Relaxed point defects in CuHg2AlTe4 (Pmn21)

Each is one defect in a periodic cell, named by the atoms that it adds and removes. Nearby atoms may have rearranged, and its site needn't be the most stable one. Unless it was free, the lattice is the bulk crystal's, which may come from another functional.

One Te vacancy (Al6Cu6Hg12Te23, charge +2), relaxed in r2SCAN:
47
Lattice="0 7.7187 -7.3278 8.8168 0 -7.3278 -8.8168 -7.7187 -7.3278" pbc="T T T"
Al -0.002 -1.961 -18.585
Hg 2.654 2.966 -18.519
Te -2.297 -2.444 -17.554
Hg 6.541 5.075 -14.805
Hg -2.271 -2.585 -14.706
Hg 2.25 -2.586 -14.709
Cu 0.022 -6.545 -14.611
Al -4.363 1.266 -14.65
Al 4.41 1.28 -14.642
Cu 0.029 1.215 -14.012
Te -2.148 -5.297 -13.895
Te -2.151 2.468 -13.883
Te 2.183 2.49 -13.896
Te -0.016 -1.247 -13.659
Te -4.424 -1.136 -13.621
Te 4.372 -1.12 -13.586
Hg -2.666 -4.764 -11.224
Hg -6.555 -5.329 -11.07
Cu -4.438 -1.156 -11.05
Hg 6.656 2.514 -11.055
Hg 2.215 2.557 -11.052
Cu 4.371 6.5 -11.071
Al -0.041 -1.23 -11.026
Cu 4.371 -1.175 -10.996
Hg -2.164 2.529 -11.016
Te 2.239 5.287 -10.265
Te -6.531 -2.499 -10.231
Te -2.296 -2.278 -10.129
Te 2.198 -2.287 -10.121
Te -4.28 -6.628 -9.958
Te -4.467 1.168 -9.967
Te 4.433 1.173 -9.991
Te 0.025 1.156 -9.919
Hg 2.247 5.12 -7.463
Al 4.406 1.257 -7.359
Hg -2.226 -2.536 -7.275
Hg 2.204 -2.506 -7.27
Cu 0.023 1.197 -7.333
Te -6.64 -5.301 -6.555
Te -2.139 2.418 -6.557
Te 2.176 2.436 -6.562
Te -0.021 6.473 -6.379
Te -0.023 -1.126 -6.28
Te 4.454 -1.132 -6.3
Al -0.034 -1.272 -3.645
Te -2.305 -2.443 -2.947
Te 0.028 1.134 -2.543

One Te vacancy (Al6Cu6Hg12Te23, charge -2), relaxed in r2SCAN:
47
Lattice="0 7.7187 -7.3278 8.8168 0 -7.3278 -8.8168 -7.7187 -7.3278" pbc="T T T"
Hg 2.305 2.342 -18.663
Al 0.059 -1.395 -18.455
Te -2.184 -2.481 -17.563
Te 0.057 1.093 -17.471
Hg -1.385 -1.187 -14.962
Cu -0.115 1.128 -14.892
Cu 0.035 -6.547 -14.662
Hg 6.607 5.067 -14.736
Al 4.357 1.128 -14.635
Al -4.504 1.163 -14.632
Te -2.128 -5.181 -14.046
Te -2.202 2.405 -13.952
Te 2.033 2.27 -13.891
Te -4.212 -1.262 -13.66
Te 4.051 -1.248 -13.625
Hg 0.843 -0.84 -13.198
Hg -2.172 -5.249 -11.269
Cu -4.483 -1.288 -11.072
Hg -2.125 2.427 -11.109
Hg -6.507 -5.025 -11.032
Cu 4.407 -1.285 -11.042
Hg 2.231 2.466 -11.007
Hg 6.733 2.516 -10.96
Cu 4.489 6.48 -11.01
Al 0.196 -1.358 -10.779
Te -2.18 -2.458 -10.32
Te -2.242 5.189 -10.264
Te 2.286 5.224 -10.276
Te 2.367 -2.653 -10.091
Te -6.597 -2.422 -10.058
Te -4.355 -6.602 -9.981
Te -4.357 1.075 -9.97
Te 4.471 1.069 -9.983
Te 0.045 1.089 -9.804
Hg -2.548 -2.56 -7.462
Hg 2.372 5.102 -7.383
Hg 2.161 -2.611 -7.295
Al 4.508 1.229 -7.322
Cu -0.007 1.122 -7.207
Te -6.643 -5.155 -6.744
Te 2.203 2.357 -6.556
Te -2.236 2.351 -6.517
Te 0.047 6.469 -6.438
Te -0.152 -1.287 -6.321
Te 4.422 -1.197 -6.278
Al 0.006 -1.341 -3.681
Te 0.116 1.061 -2.631

One Te vacancy (Al6Cu6Hg12Te23, charge +1, atomic moments summing to 0.6 μB), relaxed in r2SCAN:
47
Lattice="0 7.7187 -7.3278 8.8168 0 -7.3278 -8.8168 -7.7187 -7.3278" pbc="T T T"
Al -0.015 -1.914 -18.576
Te -2.295 -2.378 -17.485
Hg 6.481 5.041 -14.769
Cu -0.075 -6.571 -14.722
Hg 2.168 -2.65 -14.704
Al -4.397 1.211 -14.687
Al 4.358 1.254 -14.675
Hg -2.27 -2.788 -14.584
Cu -0.06 1.212 -14.09
Te -2.221 2.495 -13.871
Te 2.122 2.487 -13.943
Te -2.169 -5.417 -13.759
Te -4.415 -1.173 -13.61
Te -0.065 -1.243 -13.65
Te 4.325 -1.145 -13.615
Hg 2.372 -4.806 -11.195
Hg -6.372 -5.389 -11.134
Hg 2.151 2.627 -11.111
Al -0.091 -1.179 -11.001
Cu -4.479 -1.142 -11.012
Cu 4.351 -1.09 -11.017
Hg -2.229 2.622 -11.024
Hg 6.681 2.616 -11.01
Cu 4.371 6.637 -10.999
Hg -1.37 -5.184 -10.734
Te 2.235 5.349 -10.267
Te -6.557 -2.512 -10.229
Te -2.303 -2.38 -10.246
Te 2.185 -2.251 -10.159
Te -4.082 -6.478 -9.967
Te -4.512 1.22 -10.002
Te 4.411 1.257 -10.018
Te -0.023 1.219 -9.931
Hg -2.281 -2.51 -7.439
Al 4.425 1.248 -7.373
Hg 2.243 5.134 -7.449
Hg 2.173 -2.485 -7.311
Cu -0.002 1.2 -7.332
Te -6.707 -5.378 -6.586
Te 2.17 2.429 -6.596
Te -2.198 2.396 -6.548
Te -0.055 6.461 -6.402
Te -0.078 -1.137 -6.304
Te 4.403 -1.134 -6.271
Al -0.048 -1.227 -3.664
Te -2.328 -2.364 -2.917
Te 0.083 1.188 -2.625

One Al vacancy (Al5Cu6Hg12Te24, charge -3), loosely relaxed in r2SCAN:
47
Lattice="0 7.7187 -7.3278 8.8168 0 -7.3278 -8.8168 -7.7187 -7.3278" pbc="T T T"
Al -0.044 -1.243 -18.333
Hg 2.311 2.777 -18.283
Te -2.285 -2.446 -17.588
Te 0.039 1.158 -17.3
Hg -2.015 -2.488 -14.74
Hg 2.059 -2.46 -14.714
Cu 0.018 1.07 -14.682
Hg 6.549 5.148 -14.732
Cu 0.029 -6.519 -14.634
Al 4.384 1.233 -14.645
Al -4.394 1.265 -14.613
Te -2.151 -5.26 -13.866
Te 2.161 2.445 -13.865
Te -2.138 2.414 -13.837
Te -4.374 -1.155 -13.584
Te -0.003 -1.163 -13.472
Hg -6.568 -5.183 -11.05
Hg 6.633 2.518 -11.06
Hg 1.989 2.487 -10.972
Cu 4.383 6.538 -10.991
Hg -2.151 -4.968 -10.949
Cu -4.436 -1.261 -10.943
Cu 4.325 -1.243 -10.934
Hg -2.004 2.48 -10.926
Te -2.221 -2.316 -10.287
Te 2.082 -2.285 -10.306
Te -6.632 -2.443 -10.243
Te 2.222 5.28 -10.248
Te -4.405 1.146 -9.959
Te 4.402 1.177 -9.97
Te -4.358 -6.555 -9.938
Te 0.018 0.916 -9.936
Hg -2.348 -2.643 -7.572
Hg 2.231 -2.602 -7.597
Cu 0.015 1.173 -7.404
Hg 2.267 5.174 -7.404
Al 4.457 1.275 -7.336
Te -2.153 2.421 -6.571
Te 2.174 2.431 -6.564
Te -6.62 -5.251 -6.536
Te -0.042 -1.219 -6.332
Te 4.37 -1.123 -6.266
Te -0.015 6.532 -6.331
Te -4.409 -1.147 -6.239
Al -0.032 -1.275 -3.716
Te -2.277 -2.438 -2.914
Te 0.023 1.121 -2.596

One Al vacancy (Al5Cu6Hg12Te24, charge -2, atomic moments summing to 0.7 μB), loosely relaxed in r2SCAN:
47
Lattice="0 7.7187 -7.3278 8.8168 0 -7.3278 -8.8168 -7.7187 -7.3278" pbc="T T T"
Al -0.026 -1.246 -18.338
Hg 2.322 2.784 -18.299
Te -2.276 -2.441 -17.592
Te 0.049 1.163 -17.3
Hg -2.014 -2.481 -14.753
Hg 2.045 -2.458 -14.711
Cu 0.016 1.082 -14.695
Hg 6.557 5.144 -14.728
Cu 0.025 -6.514 -14.629
Al 4.375 1.226 -14.645
Al -4.401 1.272 -14.622
Te -2.151 -5.255 -13.866
Te 2.148 2.441 -13.863
Te -2.137 2.414 -13.846
Te -4.371 -1.148 -13.587
Te -0.013 -1.146 -13.457
Hg -6.582 -5.196 -11.057
Hg 6.636 2.516 -11.066
Hg -2.139 -4.993 -10.966
Hg 2.024 2.483 -10.985
Cu 4.38 6.533 -10.99
Cu 4.312 -1.25 -10.936
Cu -4.428 -1.249 -10.948
Hg -2.014 2.489 -10.937
Te -2.219 -2.315 -10.281
Te 2.058 -2.279 -10.304
Te -6.612 -2.45 -10.24
Te 2.223 5.273 -10.235
Te -4.354 -6.554 -9.951
Te -4.404 1.152 -9.962
Te 4.403 1.168 -9.965
Te 0.013 0.929 -9.932
Hg -2.317 -2.623 -7.551
Hg 2.236 -2.591 -7.596
Cu 0.014 1.153 -7.402
Hg 2.266 5.175 -7.39
Al 4.447 1.271 -7.331
Te -2.159 2.412 -6.576
Te 2.161 2.427 -6.572
Te -6.629 -5.247 -6.538
Te -0.036 -1.22 -6.315
Te 4.374 -1.134 -6.262
Te -0.015 6.538 -6.33
Te -4.418 -1.16 -6.24
Al -0.034 -1.282 -3.697
Te -2.287 -2.443 -2.908
Te 0.02 1.121 -2.588

One interstitial Te atom (Al6Cu6Hg12Te25, charge -2), loosely relaxed in r2SCAN:
49
Lattice="0 7.7187 -7.3278 8.8168 0 -7.3278 -8.8168 -7.7187 -7.3278" pbc="T T T"
Al -0.092 -1.632 -18.356
Te -2.346 -2.596 -17.523
Te 0.299 0.587 -17.269
Hg 6.582 5.132 -14.86
Cu -0.02 1.056 -14.759
Al 4.374 1.245 -14.823
Hg 2.12 -2.736 -14.664
Al -4.44 1.254 -14.719
Cu 0.089 -6.608 -14.638
Hg -2.171 -2.679 -14.619
Te 2.123 2.456 -14.057
Te -2.158 2.417 -14.026
Te -2.115 -5.403 -13.89
Te -4.456 -1.179 -13.703
Te -0.025 -1.212 -13.564
Te 4.278 -1.063 -13.62
Hg -6.485 -5.313 -11.187
Cu -4.898 -1.128 -11.199
Hg -2.221 2.475 -11.173
Hg 2.224 2.513 -11.235
Hg 6.899 2.524 -11.22
Hg -1.902 -5.737 -11.067
Cu 4.756 -0.851 -11.123
Cu 4.434 6.456 -11.044
Al -0.038 -1.26 -10.896
Hg 2.289 -4.514 -10.606
Te 2.248 5.26 -10.359
Te -6.641 -2.699 -10.23
Te -4.595 1.251 -10.151
Te -0.314 -3.694 -10.069
Te 2.548 -1.536 -10.05
Te -4.312 -6.65 -10.02
Te -2.659 -1.445 -10.043
Te 0.031 1.288 -10.037
Te 4.595 1.449 -10.036
Hg -2.383 -2.575 -7.48
Hg 2.169 -2.517 -7.47
Cu 0.013 1.176 -7.453
Hg 2.205 5.099 -7.542
Al 4.47 1.199 -7.419
Te -2.169 2.408 -6.713
Te 2.2 2.366 -6.678
Te -6.613 -5.368 -6.422
Te -0.091 -1.159 -6.367
Te 4.46 -1.166 -6.293
Te -0.017 6.414 -6.35
Al -0.001 -1.29 -3.75
Te -2.242 -2.45 -3.023
Te 0.116 1.059 -2.609

One interstitial Te atom (Al6Cu6Hg12Te25, charge -1, atomic moments summing to 0.6 μB), loosely relaxed in r2SCAN:
49
Lattice="0 7.7187 -7.3278 8.8168 0 -7.3278 -8.8168 -7.7187 -7.3278" pbc="T T T"
Al -0.016 -1.588 -18.398
Hg 2.048 2.964 -18.021
Te -2.286 -2.552 -17.544
Te 0.174 0.67 -17.242
Al 4.388 1.278 -14.799
Hg 6.591 5.113 -14.825
Cu 0.11 -6.599 -14.696
Hg 2.112 -2.701 -14.675
Cu -0.019 1.123 -14.707
Al -4.432 1.273 -14.696
Hg -2.207 -2.61 -14.643
Te 2.136 2.489 -14.05
Te -2.096 -5.37 -13.987
Te -2.163 2.446 -13.987
Te -4.468 -1.162 -13.696
Te -0.036 -1.177 -13.581
Te 4.243 -1.028 -13.593
Hg -1.994 -5.75 -11.239
Hg -6.512 -5.313 -11.172
Cu -4.819 -1.14 -11.179
Hg 6.821 2.534 -11.174
Hg 2.241 2.552 -11.236
Cu 4.752 -0.949 -11.079
Hg -2.182 2.459 -11.136
Cu 4.473 6.484 -11.036
Al 0.04 -1.267 -10.928
Te 2.302 5.269 -10.35
Te -6.606 -2.668 -10.228
Te 2.615 -1.94 -10.209
Te -0.561 -3.63 -10.063
Te -4.568 1.251 -10.125
Te -4.327 -6.622 -10.001
Te -2.63 -1.414 -9.959
Te 0.109 1.244 -10.017
Te 4.534 1.342 -10.042
Hg 2.219 -2.479 -7.484
Hg 2.205 5.089 -7.54
Cu 0.036 1.166 -7.434
Al 4.463 1.218 -7.422
Hg -2.414 -2.524 -7.307
Te -2.146 2.399 -6.683
Te 2.207 2.383 -6.66
Te -6.633 -5.343 -6.447
Te -0.048 -1.174 -6.377
Te 0.004 6.448 -6.374
Te 4.473 -1.144 -6.296
Al 0.053 -1.3 -3.755
Te -2.17 -2.475 -2.998
Te 0.098 1.066 -2.646

One interstitial Te atom (Al6Cu6Hg12Te25, charge -3, atomic moments summing to 0.6 μB), loosely relaxed in r2SCAN:
49
Lattice="0 7.7187 -7.3278 8.8168 0 -7.3278 -8.8168 -7.7187 -7.3278" pbc="T T T"
Al -0.068 -1.637 -18.386
Te -2.314 -2.597 -17.544
Te 0.312 0.581 -17.267
Hg 6.599 5.14 -14.859
Cu -0.032 1.09 -14.777
Al 4.379 1.231 -14.839
Cu 0.105 -6.62 -14.667
Al -4.442 1.227 -14.723
Hg 2.061 -2.796 -14.592
Hg -2.141 -2.645 -14.591
Te -2.168 2.397 -14.024
Te 2.128 2.437 -14.045
Te -2.106 -5.433 -13.915
Te -4.461 -1.172 -13.692
Te 4.217 -1.025 -13.598
Te -0.017 -1.117 -13.519
Hg 6.947 2.542 -11.252
Hg -6.449 -5.317 -11.19
Cu -4.924 -1.127 -11.197
Hg -2.241 2.468 -11.177
Hg 2.252 2.519 -11.223
Hg -1.845 -5.811 -11.149
Cu 4.761 -0.828 -11.117
Cu 4.464 6.457 -11.056
Al -0.04 -1.219 -10.878
Hg 2.243 -4.479 -10.492
Te 2.261 5.27 -10.378
Te -6.643 -2.715 -10.22
Te -4.62 1.26 -10.161
Te -0.382 -3.659 -10.077
Te -4.277 -6.652 -10.023
Te 2.537 -1.475 -10.031
Te -2.68 -1.419 -10.046
Te 0.028 1.327 -10.027
Te 4.629 1.472 -10.036
Hg 2.138 -2.546 -7.468
Cu 0.019 1.165 -7.451
Hg 2.234 5.069 -7.544
Hg -2.482 -2.585 -7.449
Al 4.474 1.174 -7.426
Te 2.208 2.338 -6.681
Te -2.175 2.402 -6.74
Te -6.605 -5.452 -6.39
Te -0.126 -1.156 -6.377
Te 0.01 6.421 -6.366
Te 4.449 -1.175 -6.302
Al 0.004 -1.298 -3.776
Te -2.244 -2.447 -3.038
Te 0.141 1.042 -2.628

One interstitial Al atom (Al7Cu6Hg12Te24, charge +3), loosely relaxed in r2SCAN:
49
Lattice="0 7.7187 -7.3278 8.8168 0 -7.3278 -8.8168 -7.7187 -7.3278" pbc="T T T"
Al -0.194 -1.433 -18.195
Hg 2.688 3.074 -18.168
Te -2.435 -2.525 -17.499
Te 0.237 1.049 -17.436
Hg 6.327 4.985 -14.868
Hg 2.244 -2.021 -14.817
Cu 0.157 1.197 -14.808
Hg -2.045 -2.78 -14.74
Al -4.286 1.303 -14.668
Cu 0.102 -6.599 -14.581
Al 4.514 1.316 -14.609
Te -2.002 2.463 -14.024
Te 2.237 2.47 -13.935
Te -2.062 -5.382 -13.84
Te -0.105 -1.096 -13.654
Te -4.411 -1.134 -13.645
Te -8.681 -1.247 -13.503
Al -6.702 0.117 -12.186
Hg -1.977 2.623 -11.214
Hg -6.571 -5.422 -11.115
Cu -4.712 -1.056 -11.069
Hg 2.243 2.545 -11.111
Hg -2.073 -5.122 -11.034
Al -0.182 -1.178 -11.015
Cu 4.343 -1.127 -10.968
Hg 6.712 2.483 -11.01
Cu 4.349 6.576 -10.947
Te -2.45 -2.346 -10.293
Te 2.201 5.3 -10.308
Te -6.683 -2.561 -10.206
Te 2.119 -2.142 -10.1
Te -4.275 -6.525 -9.961
Te -4.258 1.232 -9.971
Te 4.449 1.213 -9.961
Te 0.042 1.189 -9.928
Hg 2.278 5.017 -7.561
Hg -2.204 -2.552 -7.471
Cu 0.079 1.184 -7.354
Al 4.479 1.256 -7.338
Hg 2.257 -2.498 -7.225
Te 2.223 2.406 -6.561
Te -2.021 2.44 -6.513
Te -6.532 -5.342 -6.38
Te -0.035 -1.14 -6.312
Te -4.322 -1.091 -6.226
Te 4.505 -1.115 -6.208
Al -0.064 -1.247 -3.671
Te -2.33 -2.428 -2.972
Te 0.06 1.108 -2.51

One interstitial Al atom (Al7Cu6Hg12Te24, charge +1), relaxed in r2SCAN:
49
Lattice="0 7.7187 -7.3278 8.8168 0 -7.3278 -8.8168 -7.7187 -7.3278" pbc="T T T"
Hg 2.19 2.457 -18.369
Al -0.043 -1.29 -18.316
Te -2.319 -2.439 -17.599
Te 0.002 1.096 -17.212
Hg -2.324 -2.668 -14.785
Hg 2.239 -2.663 -14.755
Cu 0.023 -6.562 -14.657
Al -4.391 1.233 -14.657
Al 4.472 1.244 -14.669
Hg 6.573 5.171 -14.718
Cu 0.029 1.064 -14.619
Te -2.158 -5.346 -13.906
Te -2.113 2.332 -13.848
Te 2.188 2.313 -13.764
Te -0.052 -1.318 -13.649
Te -4.4 -1.153 -13.576
Al 2.306 -0.059 -12.158
Hg -6.63 -5.193 -11.063
Hg -2.138 -5.202 -11.08
Hg 6.718 2.6 -11.138
Al -0.034 -1.304 -11.005
Cu -4.45 -1.226 -10.986
Cu 4.325 -1.124 -11.045
Hg -2.218 2.593 -11.024
Cu 4.388 6.589 -11.012
Hg 2.174 2.795 -10.794
Te -2.29 -2.475 -10.263
Te -6.603 -2.459 -10.241
Te 2.213 -2.495 -10.178
Te 2.198 5.462 -10.177
Te -4.391 -6.518 -9.966
Te -4.388 1.12 -9.967
Te -0.012 1.134 -9.962
Te 4.438 1.229 -10.003
Hg -2.01 -2.773 -7.488
Cu 0.043 1.17 -7.378
Hg 2.215 -2.644 -7.327
Al 4.4 1.23 -7.333
Hg 2.218 5.148 -7.328
Te -2.105 2.442 -6.618
Te 2.164 2.428 -6.575
Te -6.64 -5.335 -6.534
Te -4.293 -1.212 -6.35
Te -0.018 -1.158 -6.317
Te 4.382 -1.153 -6.268
Te -0.021 6.537 -6.303
Al -0.106 -1.239 -3.685
Te -2.347 -2.413 -2.903
Te -0.019 1.145 -2.594

One interstitial Al atom (Al7Cu6Hg12Te24, charge +2, atomic moments summing to 0.6 μB), relaxed in r2SCAN:
49
Lattice="0 7.7187 -7.3278 8.8168 0 -7.3278 -8.8168 -7.7187 -7.3278" pbc="T T T"
Al -0.14 -1.38 -18.229
Hg 2.517 2.979 -18.182
Te -2.378 -2.503 -17.534
Te 0.162 1.117 -17.401
Cu 0.121 1.181 -14.779
Hg 6.468 5.067 -14.806
Hg -2.08 -2.748 -14.748
Hg 2.246 -2.362 -14.7
Al -4.29 1.293 -14.693
Cu 0.121 -6.594 -14.565
Al 4.473 1.291 -14.635
Te -2.026 2.467 -14.003
Te 2.212 2.453 -13.922
Te -2.067 -5.369 -13.842
Te -4.353 -1.14 -13.673
Te -0.053 -1.124 -13.662
Al -6.675 0.138 -12.148
Hg -2 2.637 -11.192
Hg -6.584 -5.308 -11.079
Cu -4.675 -1.042 -11.094
Hg 2.233 2.546 -11.086
Hg -2.11 -5.084 -11.021
Al -0.14 -1.192 -11.025
Cu 4.39 -1.114 -10.992
Hg 6.727 2.495 -11.04
Cu 4.361 6.547 -10.975
Te -2.407 -2.346 -10.288
Te 2.22 5.289 -10.271
Te -6.646 -2.512 -10.187
Te 2.168 -2.164 -10.136
Te -4.306 -6.543 -9.984
Te -4.284 1.248 -9.989
Te 4.454 1.219 -9.962
Te 0.03 1.18 -9.925
Hg -2.194 -2.534 -7.464
Hg 2.268 5.062 -7.488
Hg 2.253 -2.529 -7.268
Cu 0.062 1.187 -7.339
Al 4.472 1.264 -7.331
Te 2.215 2.413 -6.555
Te -6.543 -5.287 -6.459
Te -2.072 2.429 -6.542
Te -4.346 -1.112 -6.25
Te -0.013 -1.144 -6.309
Te 4.474 -1.119 -6.233
Te 0.055 6.461 -6.227
Al -0.034 -1.253 -3.667
Te -2.3 -2.417 -2.947
Te 0.064 1.11 -2.516

Te in place of one Cu atom (Al6Cu5Hg12Te25, charge +3), loosely relaxed in r2SCAN:
48
Lattice="0 7.7187 -7.3278 8.8168 0 -7.3278 -8.8168 -7.7187 -7.3278" pbc="T T T"
Al -0.031 -1.255 -18.274
Hg 2.287 2.608 -18.157
Te -2.3 -2.406 -17.589
Te 0.055 1.145 -17.265
Hg 6.319 5.03 -14.86
Hg -2.225 -2.347 -14.815
Hg 2.242 -2.281 -14.767
Al -4.288 1.249 -14.654
Cu 0.065 1.169 -14.661
Te 0.034 -6.562 -14.641
Al 4.434 1.263 -14.644
Te -2.07 2.426 -13.894
Te 2.185 2.441 -13.905
Te -2.46 -5.047 -13.733
Te -0.022 -1.151 -13.609
Te -4.452 -1.127 -13.559
Hg -6.381 -5.04 -11.093
Hg -2.125 2.489 -11.077
Hg 2.171 2.492 -11.103
Hg 6.456 2.609 -11.083
Al -0.031 -1.278 -10.966
Cu -4.43 -1.188 -10.976
Cu 4.371 -1.198 -11.001
Cu 4.369 6.52 -11.017
Hg -2.153 -5.123 -10.808
Te 2.251 5.234 -10.287
Te -6.586 -2.391 -10.226
Te -2.296 -2.407 -10.21
Te 2.234 -2.395 -10.203
Te -4.392 -6.603 -9.955
Te -4.34 1.138 -9.956
Te 4.393 1.134 -9.973
Te 0.026 1.119 -9.902
Hg 2.416 5.04 -7.521
Hg -2.211 -2.59 -7.39
Hg 2.207 -2.575 -7.379
Al 4.332 1.238 -7.357
Cu -0.018 1.158 -7.335
Te -2.13 2.431 -6.547
Te 2.111 2.409 -6.546
Te -6.337 -5.037 -6.426
Te -0.014 -1.182 -6.31
Te 4.398 -1.126 -6.259
Te -0.038 6.224 -6.312
Te -4.35 -1.122 -6.239
Al -0.04 -1.441 -3.698
Te -2.324 -2.493 -2.967
Te 0.026 1.113 -2.891

Te in place of one Cu atom (Al6Cu5Hg12Te25, charge +1), relaxed in r2SCAN:
48
Lattice="0 7.7187 -7.3278 8.8168 0 -7.3278 -8.8168 -7.7187 -7.3278" pbc="T T T"
Al -0.049 -1.291 -18.286
Hg 2.197 2.595 -18.144
Te -2.307 -2.363 -17.452
Te -0.049 1.151 -17.343
Hg 2.169 -2.15 -14.79
Hg 6.338 5.111 -14.828
Cu 0.093 1.154 -14.748
Al -4.263 1.323 -14.67
Hg -2.402 -2.568 -14.579
Al 4.46 1.298 -14.63
Te -2.254 -5.259 -13.964
Te -1.991 2.422 -13.92
Te 2.181 2.44 -13.918
Te -4.525 -1.05 -13.57
Te -0.124 -1.136 -13.619
Hg -2.258 -5.123 -11.185
Hg -2.164 2.517 -11.115
Hg 2.144 2.519 -11.103
Hg -6.511 -5.098 -11.045
Al -0.051 -1.251 -10.978
Cu -4.427 -1.16 -10.983
Cu 4.372 -1.188 -10.988
Hg 6.394 2.71 -11.009
Cu 4.38 6.533 -10.978
Te 2.237 5.257 -10.259
Te -6.582 -2.393 -10.22
Te -2.3 -2.433 -10.245
Te 2.211 -2.38 -10.194
Te -4.385 -6.551 -9.965
Te 4.344 1.148 -9.951
Te -0.017 1.143 -9.892
Te -4.368 1.177 -9.942
Hg 2.395 4.942 -7.469
Te -7.875 -6.926 -7.443
Hg -2.276 -2.622 -7.424
Hg 2.188 -2.546 -7.36
Cu -0.062 1.152 -7.315
Al 4.353 1.285 -7.311
Te 2.094 2.338 -6.517
Te -2.146 2.466 -6.496
Te -6.143 -4.838 -6.379
Te -0.073 -1.202 -6.319
Te -4.363 -1.081 -6.239
Te 4.37 -1.11 -6.239
Te -0.047 6.009 -6.24
Al -0.03 -1.348 -3.692
Te -2.306 -2.466 -2.953
Te -0.052 1.16 -2.807

Te in place of one Hg atom (Al6Cu6Hg11Te25, charge +1, atomic moments summing to 0.6 μB), relaxed in r2SCAN:
48
Lattice="0 7.7187 -7.3278 8.8168 0 -7.3278 -8.8168 -7.7187 -7.3278" pbc="T T T"
Al -0.004 -1.43 -18.404
Te 2.135 2.481 -17.804
Te -2.28 -2.461 -17.57
Te -0.185 0.894 -17.158
Cu 0.067 -6.54 -14.667
Hg -2.224 -2.574 -14.727
Hg 2.22 -2.606 -14.716
Al -4.408 1.262 -14.679
Hg 6.564 5.134 -14.691
Cu 0 1.154 -14.576
Al 4.413 1.253 -14.602
Te 2.149 2.499 -13.967
Te -2.118 -5.292 -13.935
Te -2.158 2.441 -13.911
Te 0 -1.203 -13.626
Te -4.415 -1.149 -13.637
Hg -6.576 -5.233 -11.098
Hg -2.156 -5.114 -11.142
Cu -4.434 -1.312 -11.064
Hg 2.185 2.568 -11.145
Hg -2.11 2.68 -11.114
Al -0.037 -1.192 -10.997
Cu 4.468 -1.072 -11.031
Hg 6.666 2.537 -11.031
Cu 4.396 6.534 -10.979
Te 2.238 5.286 -10.267
Te -6.576 -2.507 -10.232
Te -2.244 -2.43 -10.225
Te 2.289 -2.179 -10.204
Te -4.337 -6.545 -9.99
Te 4.404 1.232 -9.973
Te -4.313 1 -9.946
Te -0.025 1.223 -9.929
Hg -2.228 -2.567 -7.383
Hg 2.224 -2.431 -7.386
Hg 2.224 5.125 -7.448
Cu -0.002 1.199 -7.338
Al 4.418 1.275 -7.334
Te -6.641 -5.298 -6.579
Te 2.162 2.433 -6.581
Te -2.154 2.436 -6.549
Te 0.007 6.522 -6.356
Te -4.419 -1.151 -6.268
Te -0.045 -1.145 -6.307
Te 4.431 -1.107 -6.241
Al -0.022 -1.27 -3.667
Te -2.291 -2.387 -2.874
Te 0.044 1.128 -2.596

Te in place of one Al atom (Al5Cu6Hg12Te25, charge +1), relaxed in r2SCAN:
48
Lattice="0 7.7187 -7.3278 8.8168 0 -7.3278 -8.8168 -7.7187 -7.3278" pbc="T T T"
Hg 2.248 2.469 -18.432
Al -0.052 -1.274 -18.323
Te -2.307 -2.434 -17.577
Te 0.022 1.153 -17.291
Hg -2.314 -2.61 -14.758
Cu 0.021 -6.549 -14.68
Hg 2.303 -2.619 -14.736
Cu 0.008 1.229 -14.72
Al -4.377 1.264 -14.654
Al 4.416 1.273 -14.652
Hg 6.586 5.162 -14.704
Te -2.132 -5.293 -13.92
Te -0.004 -1.175 -13.936
Te 2.155 2.443 -13.895
Te -2.132 2.424 -13.85
Te -4.415 -1.13 -13.591
Te 4.386 -1.112 -13.565
Hg -2.203 -5.286 -11.118
Hg 2.266 2.617 -11.085
Hg -6.615 -5.173 -11.037
Te -0.067 -1.313 -10.97
Cu -4.512 -1.198 -11.006
Cu 4.493 -1.153 -10.978
Hg -2.174 2.582 -11.033
Hg 6.664 2.559 -11.032
Cu 4.373 6.517 -10.996
Te 2.505 -2.548 -10.168
Te -6.631 -2.442 -10.228
Te 2.23 5.312 -10.208
Te -2.631 -2.644 -10.113
Te -4.421 -6.584 -9.954
Te -4.363 1.14 -9.961
Te 4.426 1.187 -9.964
Te 0.059 1.378 -9.758
Hg 2.202 5.183 -7.383
Hg -2.273 -2.584 -7.305
Hg 2.239 -2.549 -7.332
Al 4.412 1.279 -7.327
Cu 0.015 1.23 -7.214
Te -6.646 -5.297 -6.583
Te -2.172 2.458 -6.536
Te 2.185 2.475 -6.533
Te -0.027 -1.17 -6.33
Te 4.417 -1.113 -6.253
Te -0.022 6.556 -6.306
Al -0.006 -1.263 -3.68
Te -2.233 -2.422 -2.882
Te 0.015 1.134 -2.606

Cu in place of one Te atom (Al6Cu7Hg12Te23, charge -1), relaxed in r2SCAN:
48
Lattice="0 7.7187 -7.3278 8.8168 0 -7.3278 -8.8168 -7.7187 -7.3278" pbc="T T T"
Al 0.014 -1.402 -18.376
Hg 2.259 2.397 -18.421
Te -2.198 -2.45 -17.395
Te -0.049 1.104 -17.447
Cu -0.302 1.318 -14.938
Cu -0.17 -6.6 -14.668
Al -4.541 1.322 -14.685
Hg 6.603 5.051 -14.68
Hg -1.425 -1.071 -14.642
Al 4.341 1.125 -14.641
Te -2.24 -5.165 -14.075
Te -2.306 2.582 -13.954
Te 1.982 2.133 -13.832
Te -4.36 -1.087 -13.672
Hg 1.592 -2.446 -13.443
Cu 0.556 -0.145 -13.206
Hg -2.268 -5.303 -11.32
Hg -6.611 -5.007 -11.095
Al 0.226 -1.492 -11.148
Cu -4.547 -1.259 -11.087
Hg -2.132 2.472 -11.102
Cu 4.471 -1.304 -11.043
Hg 6.709 2.595 -10.956
Cu 4.503 6.476 -10.959
Hg 2.238 2.498 -10.919
Te -2.187 -2.472 -10.53
Te 2.271 5.239 -10.276
Te -2.219 5.179 -10.215
Te 2.373 -2.609 -10.053
Te -4.456 -6.563 -10.004
Te -6.612 -2.431 -10.025
Te 0.028 0.941 -10.03
Te -4.35 1.074 -9.97
Te 4.471 1.054 -10.008
Hg -2.311 -2.477 -7.731
Cu -0.032 1.109 -7.359
Hg 2.323 5.115 -7.399
Al 4.439 1.186 -7.346
Hg 2.159 -2.651 -7.239
Te -6.839 -5.242 -6.595
Te 2.139 2.365 -6.63
Te -2.22 2.329 -6.541
Te 0.02 6.46 -6.366
Te -4.469 -1.29 -6.325
Te -0.105 -1.254 -6.334
Te 4.412 -1.223 -6.238
Al -0.012 -1.333 -3.682
Te 0.072 1.067 -2.627
